Relaxed structures: I4/mmm Hf3Te2(001) on I4/mmm NbPd3(001)

9 cells of Hf3Te2(001) on 8 of NbPd3(001), with [100] along [110]; the film is strained by −0.2% and −0.2% in the plane and +0.3% along its normal. The learned potential PET-MAD placed the film on the substrate, for up to three pairs of terminations. DFT then relaxed up to 6 Å on each side of the interface, with the rest of the substrate held and the rest of the film rigid, and the same atoms of each slab alone.

The interface (54 Hf, 24 Nb, 72 Pd and 36 Te atoms), relaxed in r2SCAN+rVV10:
186
Lattice="7.7926 7.7926 0 -7.7926 7.7926 0 0 0 40.32" pbc="T T F"
Pd 0.002 1.951 6.516
Pd -1.946 3.899 6.515
Pd 1.95 3.899 6.515
Pd -3.895 5.847 6.516
Pd 0.002 5.847 6.516
Pd 3.898 5.847 6.516
Pd -5.843 7.795 6.515
Pd -1.946 7.795 6.515
Pd 1.95 7.795 6.515
Pd 5.846 7.795 6.515
Pd -3.895 9.743 6.516
Pd 0.002 9.743 6.516
Pd 3.898 9.743 6.516
Pd -1.946 11.691 6.515
Pd 1.95 11.691 6.515
Pd 0.002 13.64 6.516
Nb 0.003 0.004 8.364
Pd -1.95 1.95 8.384
Pd 1.947 1.95 8.384
Nb -3.893 3.9 8.364
Nb 0.003 3.9 8.364
Nb 3.899 3.9 8.364
Pd -5.846 5.847 8.384
Pd -1.95 5.847 8.384
Pd 1.947 5.847 8.384
Pd 5.843 5.847 8.384
Nb -3.893 7.796 8.364
Nb 0.003 7.796 8.364
Nb 3.899 7.796 8.364
Pd -1.95 9.743 8.384
Pd 1.947 9.743 8.384
Nb 0.003 11.693 8.364
Pd 0.002 1.948 10.391
Pd -1.947 3.897 10.391
Pd 1.949 3.897 10.391
Pd -3.894 5.845 10.391
Pd 0.002 5.845 10.391
Pd 3.898 5.845 10.391
Pd -5.843 7.793 10.391
Pd -1.947 7.793 10.391
Pd 1.949 7.793 10.391
Pd 5.846 7.793 10.391
Pd -3.894 9.741 10.391
Pd 0.002 9.741 10.391
Pd 3.898 9.741 10.391
Pd -1.947 11.689 10.391
Pd 1.95 11.689 10.391
Pd 0.002 13.637 10.391
Nb 1.947 5.843 12.321
Nb -1.944 1.952 12.366
Pd -3.898 3.904 12.394
Pd -0.03 3.866 12.37
Nb -5.844 5.844 12.396
Nb -1.983 5.843 12.359
Pd -7.784 7.791 12.394
Pd -3.903 7.785 12.396
Pd -0.032 7.82 12.369
Pd 3.927 7.822 12.367
Nb -5.845 9.705 12.359
Nb -1.951 9.736 12.367
Nb 1.948 9.774 12.352
Pd -3.868 11.657 12.369
Pd 0.002 11.69 12.393
Nb -1.914 13.636 12.352
Pd 1.946 3.861 14.271
Pd -0.034 5.842 14.272
Pd 3.93 5.842 14.264
Pd 1.947 7.826 14.265
Pd -0.017 1.928 14.423
Pd -1.968 3.879 14.424
Pd -3.897 5.841 14.423
Pd -5.847 7.791 14.422
Pd -1.976 7.805 14.418
Pd 5.871 7.813 14.403
Pd -3.883 9.712 14.417
Pd -0.024 9.759 14.411
Pd 3.917 9.767 14.404
Pd -1.929 11.663 14.41
Pd 1.946 11.684 14.409
Pd -0.004 13.634 14.407
Pd 1.962 5.856 16.13
Nb 0.05 3.946 16.212
Nb 3.851 3.921 16.187
Nb 0.027 7.745 16.189
Nb 3.873 7.769 16.168
Pd 1.944 2.063 16.423
Pd -1.833 5.839 16.424
Pd 5.709 5.84 16.387
Nb -3.949 7.74 16.438
Pd 1.944 9.605 16.389
Nb 0.043 11.732 16.42
Nb 3.836 11.722 16.427
Nb 0.035 15.523 16.425
Pd 1.944 13.631 16.513
Pd -1.946 9.743 16.569
Pd 5.832 9.726 16.563
Te -3.295 5.793 18.636
Te -5.899 8.399 18.636
Te 1.894 10.966 18.635
Te -0.727 13.586 18.635
Te -0.735 3.166 18.724
Te 1.882 5.783 18.664
Te -0.736 8.403 18.733
Te 4.502 8.403 18.745
Te -3.29 10.958 18.734
Hf 1.883 3.183 19.925
Hf -0.718 5.784 19.925
Hf 4.485 5.783 19.935
Hf 1.882 8.385 19.935
Hf 1.884 13.578 19.88
Hf -3.33 8.363 19.978
Hf 7.106 8.365 19.968
Hf -0.689 11.004 19.959
Hf 4.465 11.006 19.97
Hf -3.316 5.784 21.648
Hf -5.909 8.377 21.648
Hf 1.884 10.984 21.648
Hf -0.709 13.577 21.648
Hf -0.69 3.21 21.666
Hf 1.881 5.782 21.671
Hf -0.688 8.363 21.669
Hf 4.459 8.359 21.674
Hf -3.33 11.005 21.669
Hf 1.884 3.187 23.37
Hf -0.714 5.784 23.37
Hf 4.481 5.784 23.37
Hf -3.311 8.382 23.37
Hf 1.884 8.382 23.37
Hf 7.079 8.382 23.37
Hf -0.714 10.979 23.37
Hf 4.481 10.979 23.37
Hf 1.884 13.577 23.37
Te -0.716 3.185 24.686
Te -3.313 5.783 24.686
Te 1.882 5.783 24.686
Te -5.911 8.38 24.686
Te -0.716 8.38 24.686
Te 4.479 8.38 24.686
Te -3.313 10.978 24.686
Te 1.882 10.978 24.686
Te -0.716 13.575 24.686
Te 1.883 3.186 27.785
Te -0.714 5.783 27.785
Te 4.481 5.783 27.785
Te -3.312 8.381 27.785
Te 1.883 8.381 27.785
Te 7.078 8.381 27.785
Te -0.714 10.978 27.785
Te 4.481 10.978 27.785
Te 1.883 13.576 27.785
Hf -0.712 3.187 29.102
Hf -3.309 5.784 29.102
Hf 1.886 5.784 29.102
Hf -5.907 8.382 29.102
Hf -0.712 8.382 29.102
Hf 4.483 8.382 29.102
Hf -3.309 10.979 29.102
Hf 1.886 10.979 29.102
Hf -0.712 13.577 29.102
Hf 1.886 3.184 30.805
Hf -0.712 5.782 30.805
Hf 4.483 5.782 30.805
Hf -3.309 8.38 30.805
Hf 1.886 8.38 30.805
Hf 7.081 8.38 30.805
Hf -0.712 10.977 30.805
Hf 4.483 10.977 30.805
Hf 1.886 13.575 30.805
Hf -0.713 3.185 32.49
Hf -3.311 5.782 32.49
Hf 1.884 5.782 32.49
Hf -5.909 8.38 32.49
Hf -0.713 8.38 32.49
Hf 4.482 8.38 32.49
Hf -3.311 10.977 32.49
Hf 1.884 10.977 32.49
Hf -0.713 13.575 32.49
Te 1.884 3.183 33.814
Te -0.713 5.781 33.814
Te 4.482 5.781 33.814
Te -3.311 8.379 33.814
Te 1.885 8.379 33.814
Te 7.08 8.379 33.814
Te -0.713 10.976 33.814
Te 4.482 10.976 33.814
Te 1.884 13.574 33.814

The strained slab of I4/mmm Hf3Te2(001) alone (54 Hf and 36 Te atoms), relaxed in r2SCAN+rVV10:
90
Lattice="7.7926 7.7926 0 -7.7926 7.7926 0 0 0 28.8" pbc="T T F"
Te -0.738 3.168 6.777
Te -3.336 5.765 6.777
Te 1.859 5.765 6.777
Te -5.933 8.363 6.777
Te -0.738 8.363 6.777
Te 4.457 8.363 6.777
Te -3.336 10.96 6.777
Te 1.859 10.96 6.777
Te -0.738 13.558 6.777
Hf 1.859 3.168 8.097
Hf -0.738 5.765 8.097
Hf 4.457 5.765 8.097
Hf -3.336 8.363 8.097
Hf 1.859 8.363 8.097
Hf 7.054 8.363 8.097
Hf -0.738 10.96 8.097
Hf 4.457 10.96 8.097
Hf 1.859 13.558 8.097
Hf -0.738 3.167 9.812
Hf -3.336 5.765 9.812
Hf 1.859 5.765 9.812
Hf -5.934 8.363 9.812
Hf -0.738 8.363 9.812
Hf 4.457 8.363 9.812
Hf -3.336 10.96 9.812
Hf 1.859 10.96 9.812
Hf -0.738 13.558 9.812
Hf 1.859 3.168 11.535
Hf -0.738 5.765 11.535
Hf 4.457 5.765 11.535
Hf -3.336 8.363 11.535
Hf 1.859 8.363 11.535
Hf 7.054 8.363 11.535
Hf -0.738 10.96 11.535
Hf 4.457 10.96 11.535
Hf 1.859 13.558 11.535
Te -0.74 3.166 12.851
Te -3.338 5.763 12.851
Te 1.857 5.763 12.851
Te -5.935 8.361 12.851
Te -0.74 8.361 12.851
Te 4.455 8.361 12.851
Te -3.338 10.959 12.851
Te 1.857 10.959 12.851
Te -0.74 13.556 12.851
Te 1.859 3.166 15.95
Te -0.739 5.764 15.95
Te 4.456 5.764 15.95
Te -3.337 8.361 15.95
Te 1.858 8.361 15.95
Te 7.054 8.361 15.95
Te -0.739 10.959 15.95
Te 4.456 10.959 15.95
Te 1.859 13.556 15.95
Hf -0.736 3.167 17.267
Hf -3.334 5.765 17.267
Hf 1.861 5.765 17.267
Hf -5.931 8.363 17.267
Hf -0.736 8.363 17.267
Hf 4.459 8.363 17.267
Hf -3.334 10.96 17.267
Hf 1.861 10.96 17.267
Hf -0.736 13.558 17.267
Hf 1.861 3.165 18.969
Hf -0.737 5.763 18.969
Hf 4.458 5.763 18.969
Hf -3.334 8.36 18.969
Hf 1.861 8.36 18.969
Hf 7.056 8.36 18.969
Hf -0.737 10.958 18.969
Hf 4.458 10.958 18.969
Hf 1.861 13.555 18.969
Hf -0.738 3.166 20.654
Hf -3.336 5.763 20.654
Hf 1.859 5.763 20.654
Hf -5.933 8.361 20.654
Hf -0.738 8.361 20.654
Hf 4.457 8.361 20.654
Hf -3.336 10.958 20.654
Hf 1.859 10.958 20.654
Hf -0.738 13.556 20.654
Te 1.86 3.164 21.978
Te -0.738 5.762 21.978
Te 4.457 5.762 21.978
Te -3.335 8.359 21.978
Te 1.86 8.359 21.978
Te 7.055 8.359 21.978
Te -0.738 10.957 21.978
Te 4.457 10.957 21.978
Te 1.86 13.555 21.978

The interface (54 Hf, 24 Nb, 72 Pd and 36 Te atoms), relaxed in r2SCAN+rVV10:
186
Lattice="7.7926 7.7926 0 -7.7926 7.7926 0 0 0 40.96" pbc="T T F"
Pd -0.002 0.004 6.74
Pd -3.898 3.9 6.74
Pd -0.002 3.901 6.74
Pd 3.894 3.901 6.74
Pd -3.898 7.797 6.74
Pd -0.002 7.797 6.74
Pd 3.894 7.797 6.74
Pd -0.002 11.693 6.74
Nb -1.948 1.952 6.799
Nb 1.949 1.952 6.799
Nb -5.844 5.848 6.799
Nb -1.948 5.848 6.799
Nb 1.949 5.848 6.799
Nb 5.845 5.848 6.799
Nb -1.948 9.745 6.799
Nb 1.949 9.745 6.799
Pd 0.002 1.949 8.714
Pd -1.947 3.897 8.713
Pd 1.949 3.897 8.713
Pd -3.895 5.846 8.714
Pd 0.002 5.846 8.714
Pd 3.898 5.846 8.714
Pd -5.843 7.793 8.713
Pd -1.947 7.793 8.713
Pd 1.949 7.793 8.713
Pd 5.845 7.793 8.713
Pd -3.895 9.742 8.714
Pd 0.002 9.742 8.714
Pd 3.898 9.742 8.714
Pd -1.947 11.69 8.713
Pd 1.949 11.69 8.713
Pd 0.002 13.638 8.714
Pd -1.948 1.95 10.716
Pd 1.948 1.95 10.716
Pd -5.844 5.846 10.716
Pd -1.948 5.846 10.716
Pd 1.949 5.846 10.716
Pd 5.845 5.846 10.716
Pd -1.948 9.742 10.716
Pd 1.949 9.742 10.716
Nb -0.004 3.898 10.753
Nb 3.892 3.898 10.753
Nb -3.9 7.795 10.753
Nb -0.004 7.795 10.753
Nb 3.892 7.795 10.753
Nb 7.788 7.795 10.753
Nb -0.004 11.691 10.753
Nb 3.892 11.691 10.753
Pd 0 1.955 12.723
Pd -1.939 3.898 12.716
Pd 1.944 3.899 12.727
Pd 0 5.842 12.724
Pd 3.889 5.843 12.725
Pd -3.891 5.856 12.716
Pd -5.847 7.805 12.725
Pd -1.951 7.794 12.719
Pd 1.945 7.785 12.727
Pd 5.84 7.796 12.719
Pd -3.902 9.746 12.723
Pd -0.009 9.731 12.713
Pd 3.901 9.733 12.716
Pd -1.965 11.69 12.714
Pd 1.948 11.69 12.705
Pd -0.01 13.65 12.713
Nb 1.946 1.949 14.736
Pd -3.857 3.893 14.719
Nb 1.946 5.848 14.735
Nb -5.847 5.854 14.669
Nb -1.952 5.853 14.733
Nb 5.838 5.852 14.725
Nb -1.954 9.737 14.732
Nb 1.945 9.735 14.678
Nb 5.84 9.737 14.738
Pd -0.037 11.686 14.706
Pd -0.029 0.046 14.763
Pd 0.005 3.897 14.775
Pd 3.874 3.896 14.776
Pd -3.874 7.831 14.769
Pd -0.025 7.757 14.768
Pd 3.912 7.766 14.771
Pd 1.942 11.694 16.525
Pd -3.923 5.835 16.595
Pd -5.854 7.787 16.617
Pd 1.938 7.799 16.633
Pd 0.017 9.756 16.594
Pd 3.869 9.757 16.613
Pd -1.929 11.694 16.64
Pd 0.016 13.629 16.576
Pd -0.007 1.96 16.713
Pd -1.975 3.9 16.667
Pd 1.941 3.897 16.691
Pd -0.007 5.833 16.707
Pd 3.893 5.83 16.704
Pd -1.948 7.795 16.722
Pd 5.845 7.79 16.717
Pd -3.9 9.757 16.714
Te -0.536 3.813 18.997
Te 2.05 6.408 18.982
Te -5.742 9.013 19.016
Te -3.165 11.604 19.044
Te -3.144 6.428 19.076
Te -0.561 8.996 19.085
Te 4.646 8.992 19.068
Te 2.043 11.604 19.136
Te -0.562 14.214 19.096
Hf -0.544 1.241 20.339
Hf 2.037 3.819 20.326
Hf -5.746 6.432 20.349
Hf -0.536 6.388 20.335
Hf 4.623 6.398 20.345
Hf 2.046 8.981 20.344
Hf -3.111 3.811 20.352
Hf -3.16 9.023 20.351
Hf -0.586 11.602 20.378
Hf -0.541 3.814 22.072
Hf -3.136 6.413 22.089
Hf 2.041 6.393 22.065
Hf -5.751 9.029 22.072
Hf -0.561 8.996 22.094
Hf 4.652 9.005 22.088
Hf -3.169 11.607 22.084
Hf 2.05 11.603 22.109
Hf -0.565 14.214 22.096
Hf -0.553 1.216 23.798
Hf -3.151 3.813 23.798
Hf 2.044 3.813 23.798
Hf -5.749 6.411 23.798
Hf -0.553 6.411 23.798
Hf 4.642 6.411 23.798
Hf -3.151 9.008 23.798
Hf 2.044 9.008 23.798
Hf -0.554 11.606 23.798
Te -0.556 3.812 25.114
Te -3.153 6.409 25.114
Te 2.042 6.409 25.114
Te -5.751 9.007 25.114
Te -0.556 9.007 25.114
Te 4.64 9.007 25.114
Te -3.153 11.604 25.114
Te 2.042 11.604 25.114
Te -0.555 14.202 25.114
Te -0.554 1.214 28.213
Te -3.152 3.812 28.213
Te 2.043 3.812 28.213
Te -5.749 6.41 28.213
Te -0.554 6.41 28.213
Te 4.641 6.41 28.213
Te -3.152 9.007 28.213
Te 2.043 9.007 28.213
Te -0.554 11.605 28.213
Hf -0.552 3.813 29.53
Hf -3.149 6.411 29.53
Hf 2.046 6.411 29.53
Hf -5.747 9.008 29.53
Hf -0.552 9.008 29.53
Hf 4.644 9.008 29.53
Hf -3.149 11.606 29.53
Hf 2.046 11.606 29.53
Hf -0.552 14.203 29.53
Hf -0.552 1.213 31.232
Hf -3.149 3.811 31.232
Hf 2.046 3.811 31.232
Hf -5.747 6.408 31.232
Hf -0.552 6.408 31.232
Hf 4.643 6.408 31.232
Hf -3.149 9.006 31.232
Hf 2.046 9.006 31.232
Hf -0.552 11.604 31.232
Hf -0.553 3.811 32.918
Hf -3.151 6.409 32.918
Hf 2.044 6.409 32.918
Hf -5.748 9.006 32.918
Hf -0.553 9.006 32.918
Hf 4.642 9.006 32.918
Hf -3.151 11.604 32.918
Hf 2.044 11.604 32.918
Hf -0.553 14.201 32.918
Te -0.553 1.212 34.242
Te -3.15 3.81 34.242
Te 2.045 3.81 34.242
Te -5.748 6.407 34.242
Te -0.553 6.407 34.242
Te 4.642 6.407 34.242
Te -3.15 9.005 34.242
Te 2.045 9.005 34.242
Te -0.553 11.603 34.242
